Relaxed structures from a DFT study of these cases:
- bis(ethylcyclopentadienyl)ruthenium adsorbed on a full inhibitor layer of butanal (bound by butanal → C4H7O* + ½ H2; 3.8 per nm²) on bare Ru(0001)
- the reaction Ru(EtCp)2 → C14H17Ru* + H* (by C-H scission; Ru(EtCp)2 = bis(ethylcyclopentadienyl)ruthenium) at a full inhibitor layer of butanal (bound by butanal → C4H7O* + ½ H2; 3.8 per nm²) on bare Ru(0001)
- bis(ethylcyclopentadienyl)ruthenium adsorbed on a full inhibitor layer of butanal (bound by butanal → C4H7O* + ½ H2; 3.8 per nm²), less one molecule per cell, on bare Ru(0001)
- the reaction Ru(EtCp)2 → C14H17Ru* + H* (by C-H scission; Ru(EtCp)2 = bis(ethylcyclopentadienyl)ruthenium) at a full inhibitor layer of butanal (bound by butanal → C4H7O* + ½ H2; 3.8 per nm²), less one molecule per cell, on bare Ru(0001)

They can include metastable forms and reference structures, such as a clean host or a free molecule. Learned potentials proposed many of the starting structures, and made any amorphous part.

A slab (C34H53O5Ru101), relaxed in r2SCAN+rVV10 with the first 50 atoms held:
193
Lattice="13.485 0 0 -6.7425 11.6784 0 0 0 30" pbc="T T F"
Ru 0 1.557 6
Ru 2.697 1.557 6
Ru 5.394 1.557 6
Ru 8.091 1.557 6
Ru 10.788 1.557 6
Ru -1.349 3.893 6
Ru 1.348 3.893 6
Ru 4.045 3.893 6
Ru 6.742 3.893 6
Ru 9.439 3.893 6
Ru -2.697 6.229 6
Ru 0 6.229 6
Ru 2.697 6.229 6
Ru 5.394 6.229 6
Ru 8.091 6.229 6
Ru -4.046 8.564 6
Ru -1.349 8.564 6
Ru 1.348 8.564 6
Ru 4.045 8.564 6
Ru 6.742 8.564 6
Ru -5.394 10.9 6
Ru -2.697 10.9 6
Ru 0 10.9 6
Ru 2.697 10.9 6
Ru 5.394 10.9 6
Ru 1.348 0.779 8.126
Ru 4.045 0.779 8.126
Ru 6.742 0.779 8.126
Ru 9.439 0.779 8.126
Ru 12.136 0.779 8.126
Ru 0 3.114 8.126
Ru 2.697 3.114 8.126
Ru 5.394 3.114 8.126
Ru 8.091 3.114 8.126
Ru 10.788 3.114 8.126
Ru -1.349 5.45 8.126
Ru 1.348 5.45 8.126
Ru 4.045 5.45 8.126
Ru 6.742 5.45 8.126
Ru 9.439 5.45 8.126
Ru -2.697 7.786 8.126
Ru 0 7.786 8.126
Ru 2.697 7.786 8.126
Ru 5.394 7.786 8.126
Ru 8.091 7.786 8.126
Ru -4.046 10.121 8.126
Ru -1.349 10.121 8.126
Ru 1.348 10.121 8.126
Ru 4.045 10.121 8.126
Ru 6.742 10.121 8.126
Ru 10.794 1.537 10.241
Ru -0.014 1.552 10.245
Ru 2.694 1.562 10.24
Ru 5.383 1.55 10.239
Ru 8.084 1.562 10.233
Ru 9.436 3.889 10.236
Ru 0 6.222 10.237
Ru 8.087 6.242 10.246
Ru -1.354 8.574 10.218
Ru 6.743 8.558 10.239
Ru -5.397 10.89 10.246
Ru -2.694 10.895 10.246
Ru 2.708 10.891 10.245
Ru -1.351 3.881 10.267
Ru 1.355 3.888 10.254
Ru 4.045 3.885 10.268
Ru 6.725 3.886 10.261
Ru -2.696 6.236 10.265
Ru 2.698 6.23 10.277
Ru 5.392 6.219 10.261
Ru -4.047 8.564 10.252
Ru 1.354 8.562 10.258
Ru 4.042 8.564 10.253
Ru -0.017 10.916 10.263
Ru 5.376 10.897 10.251
Ru 1.33 0.753 12.271
Ru 6.763 0.825 12.325
Ru 12.12 0.764 12.286
Ru 2.704 3.112 12.32
Ru 8.15 3.143 12.266
Ru 10.731 3.123 12.306
Ru -1.3 5.439 12.283
Ru 1.288 5.474 12.315
Ru 4.054 5.46 12.323
Ru 6.768 5.453 12.32
Ru 9.438 5.479 12.261
Ru -0.002 7.783 12.276
Ru 2.66 7.777 12.294
Ru 5.407 7.78 12.293
Ru 8.102 7.776 12.275
Ru -4.072 10.091 12.285
Ru -1.337 10.083 12.346
Ru 1.356 10.111 12.275
Ru 6.741 10.126 12.308
Ru 3.945 0.81 12.431
Ru 9.372 0.757 12.379
Ru -0.08 3.064 12.386
Ru 5.414 3.177 12.361
Ru -2.708 7.754 12.397
Ru 4.016 10.073 12.398
H 5.368 0.082 13.26
O 9.269 2.983 14.132
C 5.552 4.381 14.084
O 0.03 5.337 14.082
C 2.639 0.468 14.188
H 1.53 0.763 14.16
H 7.197 1.464 14.205
H 5.517 8.156 14.199
C -1.46 8.262 14.228
C 5.378 9.302 14.196
C 8.14 0.834 14.256
O 2.846 2.843 14.327
H -0.514 7.64 14.309
O -1.299 9.571 14.326
C 3.411 1.651 14.443
C 9.3 1.66 14.395
C 0.192 4.032 14.406
O 6.475 9.998 14.364
H 0.974 10.398 14.412
C -0.87 3.113 14.506
H -1.88 3.535 14.513
H -4.339 10.021 14.504
H 7.775 4.536 14.617
C -2.684 7.618 14.595
C 4.07 9.739 14.576
H 3.425 4.896 14.723
C 6.792 4.989 14.65
C 4.473 5.164 14.728
H 3.386 7.729 14.736
H 2.084 8.877 14.747
H 1.147 3.781 14.863
H -1.935 5.639 14.889
H 12.33 1.01 14.96
H -3.418 8.319 14.987
C -3.94 10.914 15.037
H 10.102 1.331 15.06
H 4.303 1.6 15.068
C 3.096 8.716 15.124
H 4.086 10.705 15.081
C 1.254 11.251 15.063
H 9.845 5.807 15.246
H -2.88 10.715 15.196
C -2.668 6.306 15.334
C -0.698 1.909 15.4
H 7.897 7.596 15.407
H 0.367 1.682 15.494
H 2.218 11.006 15.498
C 5.046 6.15 15.6
C 6.463 6.063 15.554
H -0.757 11.649 15.738
C 0.191 11.297 16.148
H 4.493 6.833 16.219
C 7.441 6.985 16.203
H -5.767 11.072 16.203
Ru 5.608 4.238 16.364
C -4.69 11.023 16.364
H 0.016 10.297 16.547
H 8.257 6.398 16.633
H 11.145 2.452 16.726
C 3.028 8.685 16.654
C 12.199 2.168 16.788
C -2.297 6.521 16.802
H 6.21 8.67 16.788
H 2.372 0.242 16.903
H 4.872 1.399 16.93
H -1.347 7.058 16.87
H 7.234 0.268 16.969
H 2.408 7.853 16.998
H 2.585 9.606 17.041
H -4.477 10.156 16.993
H 4.017 8.592 17.107
H -0.757 2.988 17.279
H 9.085 4.214 17.287
H -2.183 5.568 17.321
H -3.052 7.112 17.331
C 6.834 7.905 17.253
H 12.278 1.281 17.422
H 7.419 2.171 17.378
C 5.186 2.323 17.384
C 6.53 2.714 17.651
H 3.247 3.357 17.819
H 7.613 8.421 17.816
C 4.325 3.348 17.877
H 6.219 7.345 17.963
C 6.52 3.965 18.338
C 9.036 4.123 18.376
C 5.147 4.359 18.465
H 9.169 3.069 18.627
H 7.643 5.732 18.746
H 9.876 4.671 18.802
C 7.715 4.654 18.915
H 4.796 5.267 18.934
H 7.691 4.521 20.004

A slab (C34H53O5Ru101), relaxed in r2SCAN+rVV10 with the first 50 atoms held:
193
Lattice="13.485 0 0 -6.7425 11.6784 0 0 0 30" pbc="T T F"
Ru 0 1.557 6
Ru 2.697 1.557 6
Ru 5.394 1.557 6
Ru 8.091 1.557 6
Ru 10.788 1.557 6
Ru -1.349 3.893 6
Ru 1.348 3.893 6
Ru 4.045 3.893 6
Ru 6.742 3.893 6
Ru 9.439 3.893 6
Ru -2.697 6.229 6
Ru 0 6.229 6
Ru 2.697 6.229 6
Ru 5.394 6.229 6
Ru 8.091 6.229 6
Ru -4.046 8.564 6
Ru -1.349 8.564 6
Ru 1.348 8.564 6
Ru 4.045 8.564 6
Ru 6.742 8.564 6
Ru -5.394 10.9 6
Ru -2.697 10.9 6
Ru 0 10.9 6
Ru 2.697 10.9 6
Ru 5.394 10.9 6
Ru 1.348 0.779 8.126
Ru 4.045 0.779 8.126
Ru 6.742 0.779 8.126
Ru 9.439 0.779 8.126
Ru 12.136 0.779 8.126
Ru 0 3.114 8.126
Ru 2.697 3.114 8.126
Ru 5.394 3.114 8.126
Ru 8.091 3.114 8.126
Ru 10.788 3.114 8.126
Ru -1.349 5.45 8.126
Ru 1.348 5.45 8.126
Ru 4.045 5.45 8.126
Ru 6.742 5.45 8.126
Ru 9.439 5.45 8.126
Ru -2.697 7.786 8.126
Ru 0 7.786 8.126
Ru 2.697 7.786 8.126
Ru 5.394 7.786 8.126
Ru 8.091 7.786 8.126
Ru -4.046 10.121 8.126
Ru -1.349 10.121 8.126
Ru 1.348 10.121 8.126
Ru 4.045 10.121 8.126
Ru 6.742 10.121 8.126
Ru 5.383 1.55 10.238
Ru 10.795 1.536 10.24
Ru -0.013 1.551 10.246
Ru 2.695 1.562 10.242
Ru 8.082 1.562 10.232
Ru 9.436 3.89 10.236
Ru -0.001 6.222 10.237
Ru 8.087 6.241 10.246
Ru -1.353 8.575 10.218
Ru 6.744 8.558 10.238
Ru -5.396 10.891 10.246
Ru -2.692 10.896 10.25
Ru 2.709 10.89 10.243
Ru -1.351 3.879 10.266
Ru 1.355 3.887 10.254
Ru 4.044 3.884 10.267
Ru 6.724 3.885 10.261
Ru -2.696 6.235 10.264
Ru 2.696 6.23 10.275
Ru 5.392 6.219 10.258
Ru -4.046 8.564 10.253
Ru 1.354 8.563 10.258
Ru 4.041 8.563 10.251
Ru -0.018 10.915 10.263
Ru 5.377 10.898 10.251
Ru 1.333 0.754 12.273
Ru 6.76 0.825 12.324
Ru 12.122 0.764 12.285
Ru 2.705 3.111 12.324
Ru 8.148 3.143 12.266
Ru 10.729 3.121 12.305
Ru -1.299 5.438 12.282
Ru 1.286 5.474 12.315
Ru 4.054 5.464 12.318
Ru 6.768 5.452 12.32
Ru 9.438 5.477 12.261
Ru -0.001 7.782 12.274
Ru 2.659 7.777 12.292
Ru 5.409 7.781 12.289
Ru 8.102 7.776 12.274
Ru -4.07 10.091 12.287
Ru 1.357 10.11 12.276
Ru 6.742 10.127 12.305
Ru 3.949 0.813 12.441
Ru 9.371 0.758 12.372
Ru -0.081 3.063 12.389
Ru 5.409 3.177 12.36
Ru -2.705 7.753 12.396
Ru -1.335 10.079 12.353
Ru 4.018 10.073 12.397
H 5.37 0.077 13.27
O 9.28 2.979 14.129
C 5.529 4.392 14.072
O 0.02 5.338 14.085
C 2.638 0.471 14.192
H 1.529 0.769 14.161
C 8.15 0.829 14.249
H 7.205 1.454 14.219
C -1.466 8.237 14.246
H 5.526 8.154 14.195
C 5.389 9.298 14.192
O 2.857 2.844 14.336
H -0.528 7.609 14.326
O -1.297 9.547 14.333
C 9.317 1.651 14.376
C 0.191 4.034 14.406
O 6.488 9.991 14.361
H 1.008 10.383 14.375
C 3.411 1.648 14.466
C -0.866 3.108 14.509
H -1.877 3.525 14.515
H -4.354 10.021 14.475
H 7.745 4.512 14.637
C 6.771 4.987 14.649
C -2.702 7.609 14.596
C 4.085 9.745 14.573
H 3.399 4.953 14.687
C 4.45 5.211 14.686
H 3.381 7.743 14.751
H 2.094 8.9 14.776
H 1.148 3.788 14.863
H -1.986 5.617 14.904
H 12.359 1.001 14.964
H 10.122 1.318 15.035
H -3.432 8.319 14.977
C -3.947 10.903 15.021
C 1.294 11.231 15.034
H 4.286 1.587 15.117
H 9.768 5.79 15.106
C 3.109 8.734 15.14
H 4.116 10.712 15.077
H -2.889 10.694 15.176
C -2.752 6.278 15.3
C -0.689 1.908 15.408
H 2.272 10.994 15.438
H 0.378 1.696 15.517
C 6.448 6.074 15.537
H 7.94 7.56 15.458
C 5.034 6.196 15.557
H -0.72 11.482 15.761
H 4.492 6.89 16.171
C 7.443 6.948 16.227
H -5.769 11.084 16.193
C 0.266 11.226 16.15
Ru 5.538 4.286 16.343
C -4.693 10.99 16.351
H 0.187 10.227 16.583
H 11.123 2.411 16.708
H 8.221 6.313 16.658
C 3.066 8.72 16.671
H 8.277 2.206 16.787
C 12.185 2.161 16.787
C -2.531 6.437 16.806
H 6.261 8.66 16.837
H 2.403 0.175 16.923
H 7.289 0.246 16.938
H 5.549 1.383 16.872
H -4.514 10.093 16.948
H -1.525 6.815 17
H 2.427 7.911 17.035
H 4.059 8.603 17.109
H 2.659 9.659 17.053
H -3.24 7.145 17.245
H -0.802 3.001 17.277
H -2.639 5.48 17.323
C 6.852 7.862 17.291
H 12.283 1.282 17.429
C 5.508 2.341 17.358
H 3.309 2.753 17.43
H 8.674 3.674 17.646
C 8.089 2.751 17.716
C 4.317 3.056 17.674
C 6.64 3.109 17.8
H 7.641 8.336 17.875
H 6.21 7.305 17.979
C 4.691 4.266 18.333
C 6.119 4.292 18.417
H 4.017 5.029 18.692
H 9.622 1.685 18.83
H 6.717 5.08 18.85
C 8.562 1.931 18.918
H 8.001 0.998 19.002
H 8.417 2.486 19.847

A slab (C34H53O5Ru101), relaxed in r2SCAN+rVV10 with the first 50 atoms held:
193
Lattice="13.485 0 0 -6.7425 11.6784 0 0 0 30" pbc="T T F"
Ru 0 1.557 6
Ru 2.697 1.557 6
Ru 5.394 1.557 6
Ru 8.091 1.557 6
Ru 10.788 1.557 6
Ru -1.349 3.893 6
Ru 1.348 3.893 6
Ru 4.045 3.893 6
Ru 6.742 3.893 6
Ru 9.439 3.893 6
Ru -2.697 6.229 6
Ru 0 6.229 6
Ru 2.697 6.229 6
Ru 5.394 6.229 6
Ru 8.091 6.229 6
Ru -4.046 8.564 6
Ru -1.349 8.564 6
Ru 1.348 8.564 6
Ru 4.045 8.564 6
Ru 6.742 8.564 6
Ru -5.394 10.9 6
Ru -2.697 10.9 6
Ru 0 10.9 6
Ru 2.697 10.9 6
Ru 5.394 10.9 6
Ru 1.348 0.779 8.126
Ru 4.045 0.779 8.126
Ru 6.742 0.779 8.126
Ru 9.439 0.779 8.126
Ru 12.136 0.779 8.126
Ru 0 3.114 8.126
Ru 2.697 3.114 8.126
Ru 5.394 3.114 8.126
Ru 8.091 3.114 8.126
Ru 10.788 3.114 8.126
Ru -1.349 5.45 8.126
Ru 1.348 5.45 8.126
Ru 4.045 5.45 8.126
Ru 6.742 5.45 8.126
Ru 9.439 5.45 8.126
Ru -2.697 7.786 8.126
Ru 0 7.786 8.126
Ru 2.697 7.786 8.126
Ru 5.394 7.786 8.126
Ru 8.091 7.786 8.126
Ru -4.046 10.121 8.126
Ru -1.349 10.121 8.126
Ru 1.348 10.121 8.126
Ru 4.045 10.121 8.126
Ru 6.742 10.121 8.126
Ru 5.393 1.561 10.229
Ru 10.779 1.568 10.223
Ru 1.349 3.892 10.237
Ru 0.004 6.22 10.249
Ru 2.693 6.231 10.249
Ru 5.4 6.213 10.246
Ru 6.757 8.543 10.247
Ru -1.354 8.556 10.226
Ru 1.348 8.561 10.248
Ru 4.049 8.558 10.235
Ru -0.009 10.904 10.247
Ru 5.394 10.885 10.227
Ru 2.697 1.543 10.256
Ru 0.003 1.559 10.261
Ru 8.087 1.566 10.271
Ru -1.355 3.88 10.264
Ru 4.049 3.877 10.26
Ru 6.729 3.892 10.281
Ru 9.443 3.883 10.263
Ru -2.714 6.237 10.26
Ru 8.082 6.231 10.262
Ru -4.056 8.559 10.272
Ru -5.398 10.888 10.268
Ru -2.703 10.896 10.262
Ru 2.685 10.906 10.251
Ru 4.102 10.132 12.247
Ru 1.339 0.742 12.281
Ru 6.729 0.758 12.277
Ru 12.139 0.772 12.251
Ru 2.682 3.1 12.295
Ru 5.369 3.09 12.344
Ru 10.778 3.08 12.349
Ru 8.079 3.151 12.32
Ru -1.376 5.427 12.273
Ru 1.358 5.443 12.315
Ru 4.052 5.428 12.269
Ru 6.749 5.451 12.346
Ru 9.428 5.464 12.287
Ru 0.033 7.758 12.297
Ru 2.72 7.794 12.299
Ru 8.1 7.759 12.315
Ru -4.078 10.093 12.303
Ru -1.313 10.088 12.292
Ru 1.357 10.127 12.274
Ru 6.7 10.118 12.339
Ru 4.011 0.741 12.414
Ru 9.397 0.736 12.371
Ru 0.016 3.082 12.359
Ru -2.692 7.747 12.382
Ru 5.35 7.744 12.392
H -0.136 7.83 14.134
C -1.194 8.384 14.116
H 3.164 8.468 14.108
O 5.236 10.004 14.069
C 4.102 7.831 14.236
C 5.045 1.16 14.307
C 10.413 1.227 14.303
O 10.677 2.533 14.31
H 2.26 3.358 14.316
C 1.238 3.857 14.259
H -1.132 5.686 14.293
C 5.262 8.671 14.347
O -1.137 9.676 14.319
O 5.325 2.512 14.358
H 7.476 3.034 14.396
O 1.247 5.165 14.356
H 11.265 0.543 14.488
C 9.118 0.678 14.547
C -2.262 7.524 14.529
H 5.899 0.511 14.569
C 3.711 0.734 14.58
C 0.111 3.034 14.55
H 6.07 5.37 14.563
H -3.288 10.266 14.594
H 1.419 10.414 14.651
H 1.2 1.204 14.765
H 8.363 1.402 14.843
H 3.372 5.864 14.795
H 3.102 1.589 14.858
H -0.764 3.569 14.91
H -2.789 5.483 14.942
H -0.508 1.033 15.034
C -1.91 6.129 14.97
H 6.06 8.376 15.016
C 7.71 3.878 15.054
H -3.048 8.003 15.107
H 3.119 10.437 15.133
C 0.332 1.703 15.218
C 6.94 5.096 15.177
C 2.188 11.004 15.192
C 3.846 6.74 15.255
H 8.105 8.55 15.324
C -3.451 11.123 15.262
H -4.531 11.168 15.432
H 4.781 6.397 15.694
C 8.824 3.984 15.911
H 1.966 7.593 15.903
H 9.579 3.229 16.047
C 7.628 5.924 16.126
Ru 5.692 3.428 16.209
H -0.302 6.606 16.35
C 2.92 7.287 16.342
C -1.269 6.099 16.359
C 8.069 8.402 16.409
C 8.766 5.226 16.544
H -1.65 10.98 16.47
H 6.154 7.41 16.606
C -2.723 10.826 16.579
C 1.731 11.131 16.645
H 7.56 0.051 16.71
C 0.531 1.849 16.727
H -1.112 5.073 16.701
C 7.207 7.197 16.79
H -4.392 8.243 16.751
H 3.367 8.161 16.825
H 7.699 9.322 16.871
H -2.872 9.785 16.869
H 3.466 1.777 16.993
H 1.333 2.554 16.955
H 3.117 4.435 16.955
H 2.709 6.543 17.112
H -1.917 6.607 17.078
H 1.529 10.151 17.081
H 0.771 0.89 17.192
H -0.383 2.229 17.192
H 2.496 11.627 17.247
H 9.443 5.567 17.318
C 4.157 2.502 17.385
C 3.978 3.916 17.351
H -3.087 11.449 17.398
C 5.44 2.226 17.942
C 5.146 4.513 17.947
H 7.289 7.058 17.875
H 8.52 2.255 17.998
H 5.865 1.244 18.084
H 5.32 5.571 18.073
C 6.051 3.479 18.33
H 7.812 4.568 18.753
C 8.269 2.48 19.035
C 7.312 3.662 19.106
H 7.832 1.584 19.481
H 9.194 2.699 19.57
H 7.038 3.85 20.152
